Relaxed structures: Pa-3 ZnSe2(100) on R-3m Ca2PI(10-14)

2 cells of ZnSe2(100) on 2 of Ca2PI(10-14), with [01-1] along [1-210]; the film is strained by +0.1% and −3.4% in the plane and +2.0% along its normal. The learned potential PET-MAD placed the film on the substrate, for up to three pairs of terminations. DFT then relaxed up to 6 Å on each side of the interface, with the rest of the substrate held and the rest of the film rigid, and the same atoms of each slab alone.

The interface (24 Ca, 12 I, 12 P, 64 Se and 32 Zn atoms), relaxed in r2SCAN+rVV10:
144
Lattice="8.578 0 0 0 8.8878 0 0 0 56" pbc="T T F"
I 2.144 3.005 6.895
I 6.433 3.005 6.895
Ca 0 5.642 6.942
Ca 4.289 5.642 6.942
P 2.145 7.388 7.029
P 6.434 7.388 7.029
Ca 0 0.368 7.252
Ca 4.29 0.368 7.252
Ca 2.144 7.644 9.853
Ca 6.433 7.644 9.853
P 0 0.621 10.084
P 4.289 0.621 10.084
I 4.288 5.045 10.113
I 8.577 5.045 10.113
Ca 2.145 2.474 10.289
Ca 6.434 2.474 10.289
Ca 0 0.82 12.907
Ca 4.289 0.82 12.907
P 2.145 2.679 13.151
P 6.434 2.679 13.151
I 2.145 7.122 13.151
I 6.434 7.122 13.151
Ca 0 4.537 13.395
Ca 4.289 4.537 13.395
Ca 2.145 2.89 15.991
Ca 6.434 2.89 15.991
I 0 0.304 16.235
I 4.289 0.304 16.235
P 0 4.748 16.235
P 4.289 4.748 16.235
Ca 2.145 6.607 16.479
Ca 6.434 6.607 16.479
Ca 4.291 4.964 19.069
Ca 8.568 4.964 19.078
I 6.428 2.344 19.3
I 2.147 2.352 19.311
P 2.147 6.834 19.345
P 6.414 6.855 19.305
Ca 8.57 8.652 19.422
Ca 4.265 8.691 19.55
Ca 6.414 7.049 22.131
P 8.558 0.296 22.173
I 0.006 4.473 22.231
I 4.413 4.481 22.251
Ca 2.056 7.057 22.279
P 4.262 0.123 22.444
Ca 2.165 2.08 22.617
Ca 6.384 1.968 22.921
Se 8.366 7.841 24.036
Zn 3.939 8.774 24.702
Se 3.198 6.445 25.122
Se 7.933 2.333 25.312
Se 2.477 3.257 25.289
Se 5.726 1.753 26.041
Zn 0.349 0.124 26.132
Zn 4.736 4.062 26.29
Se 6.503 5.707 26.272
Se 2.615 1.135 26.393
Zn 0.009 4.488 26.389
Se 1.449 6.562 26.709
Se 4.535 7.809 28.359
Se 7.828 8.789 28.386
Se 3.582 4.211 28.521
Se 0.244 3.329 28.571
Zn 6.602 6.35 28.681
Zn 2.456 6.557 29.119
Zn 2.441 2.05 29.277
Zn 6.689 2.055 29.332
Se 4.569 0.759 29.845
Se 5.522 4.29 29.842
Se 1.186 8.78 29.773
Se 0.202 5.327 29.853
Se 7.65 2.087 31.683
Se 2.417 3.04 31.674
Se 3.361 6.53 31.683
Se 6.706 7.484 31.674
Zn 0.266 4.311 32.377
Zn 4.557 4.312 32.376
Zn 0.268 8.755 32.376
Zn 4.555 8.755 32.377
Se 2.409 1.139 33.078
Se 5.754 2.096 33.068
Se 6.698 5.583 33.078
Se 1.465 6.54 33.068
Se 0.265 3.361 34.874
Se 3.609 4.321 34.882
Se 4.554 7.805 34.874
Se 7.898 8.765 34.882
Zn 2.417 2.09 35.577
Zn 6.702 2.094 35.578
Zn 2.413 6.538 35.578
Zn 6.706 6.534 35.577
Se 4.566 0.817 36.278
Se 5.504 4.31 36.269
Se 0.277 5.261 36.278
Se 1.215 8.754 36.269
Se 7.65 2.087 38.086
Se 2.417 3.04 38.078
Se 3.361 6.53 38.086
Se 6.706 7.484 38.078
Zn 0.266 4.311 38.781
Zn 4.557 4.312 38.78
Zn 0.268 8.755 38.78
Zn 4.555 8.755 38.781
Se 2.409 1.139 39.482
Se 5.754 2.096 39.472
Se 6.698 5.583 39.482
Se 1.465 6.54 39.472
Se 0.265 3.361 41.277
Se 3.609 4.321 41.285
Se 4.554 7.805 41.277
Se 7.898 8.765 41.285
Zn 2.417 2.09 41.98
Zn 6.702 2.094 41.981
Zn 2.413 6.538 41.981
Zn 6.706 6.534 41.98
Se 4.566 0.817 42.681
Se 5.504 4.31 42.672
Se 0.277 5.261 42.681
Se 1.215 8.754 42.672
Se 7.666 2.093 44.47
Se 2.408 3.055 44.455
Se 3.377 6.537 44.47
Se 6.697 7.499 44.455
Zn 0.298 4.226 45.298
Zn 4.485 4.344 45.267
Zn 4.587 8.67 45.298
Zn 0.196 8.788 45.267
Se 2.422 1.108 45.794
Se 5.715 2.097 45.774
Se 6.711 5.552 45.794
Se 1.426 6.541 45.774
Se 0.323 3.378 47.814
Se 3.623 4.36 47.759
Se 4.612 7.822 47.814
Se 7.912 8.804 47.759
Zn 2.563 1.964 48.135
Zn 6.574 2.253 48.106
Zn 6.852 6.407 48.135
Zn 2.285 6.697 48.106
Se 4.648 0.924 49.13
Se 5.573 4.388 49.089
Se 0.359 5.368 49.13
Se 1.284 8.831 49.089

The strained slab of Pa-3 ZnSe2(100) alone (64 Se and 32 Zn atoms), relaxed in r2SCAN+rVV10:
96
Lattice="8.578 0 0 0 8.8878 0 0 0 38.4" pbc="T T F"
Se 7.706 2.209 7.244
Se 2.519 3.142 7.209
Se 3.418 6.652 7.244
Se 6.809 7.586 7.209
Zn 0.449 4.188 8.23
Zn 4.737 8.631 8.229
Zn 0.106 0.087 8.252
Zn 4.395 4.53 8.252
Se 2.453 1.163 8.546
Se 6.743 5.606 8.546
Se 5.751 2.14 8.58
Se 1.463 6.584 8.58
Se 0.279 3.341 10.564
Se 3.567 4.34 10.586
Se 4.568 7.785 10.564
Se 7.856 8.784 10.586
Zn 2.446 2.016 11.061
Zn 6.614 2.148 11.076
Zn 6.736 6.46 11.06
Zn 2.324 6.591 11.076
Se 4.555 0.85 11.903
Se 5.528 4.332 11.886
Se 0.266 5.294 11.903
Se 1.239 8.776 11.886
Se 7.648 2.102 13.708
Se 2.415 3.055 13.7
Se 3.358 6.545 13.708
Se 6.704 7.498 13.7
Zn 0.264 4.327 14.403
Zn 4.555 4.327 14.402
Zn 0.266 8.771 14.402
Zn 4.553 8.77 14.403
Se 2.407 1.154 15.104
Se 5.751 2.111 15.094
Se 6.696 5.598 15.104
Se 1.462 6.555 15.094
Se 0.262 3.376 16.9
Se 3.607 4.336 16.908
Se 4.551 7.82 16.9
Se 7.896 8.78 16.908
Zn 2.415 2.105 17.603
Zn 6.7 2.109 17.603
Zn 6.704 6.548 17.603
Zn 2.411 6.553 17.603
Se 4.563 0.832 18.304
Se 5.502 4.325 18.295
Se 0.274 5.276 18.304
Se 1.213 8.769 18.295
Se 7.648 2.102 20.112
Se 2.415 3.055 20.103
Se 3.358 6.545 20.112
Se 6.704 7.498 20.103
Zn 0.264 4.327 20.806
Zn 4.555 4.327 20.805
Zn 0.266 8.771 20.805
Zn 4.553 8.77 20.806
Se 2.407 1.154 21.507
Se 5.751 2.111 21.497
Se 6.696 5.598 21.507
Se 1.462 6.555 21.497
Se 0.262 3.376 23.303
Se 3.607 4.336 23.311
Se 4.551 7.82 23.303
Se 7.896 8.78 23.311
Zn 2.415 2.105 24.006
Zn 6.7 2.109 24.007
Zn 6.704 6.548 24.006
Zn 2.411 6.553 24.007
Se 4.563 0.832 24.707
Se 5.502 4.325 24.698
Se 0.274 5.276 24.707
Se 1.213 8.769 24.698
Se 7.664 2.108 26.496
Se 2.406 3.07 26.481
Se 3.374 6.552 26.496
Se 6.695 7.514 26.481
Zn 0.296 4.241 27.324
Zn 4.482 4.359 27.292
Zn 4.585 8.685 27.324
Zn 0.193 8.803 27.292
Se 2.419 1.123 27.82
Se 5.713 2.112 27.8
Se 6.708 5.567 27.82
Se 1.424 6.556 27.8
Se 0.32 3.393 29.839
Se 3.62 4.375 29.784
Se 4.609 7.837 29.839
Se 7.909 8.819 29.784
Zn 6.572 2.268 30.131
Zn 2.283 6.712 30.131
Zn 2.561 1.978 30.16
Zn 6.85 6.422 30.16
Se 5.571 4.403 31.115
Se 1.282 8.846 31.115
Se 4.645 0.939 31.156
Se 0.356 5.383 31.156
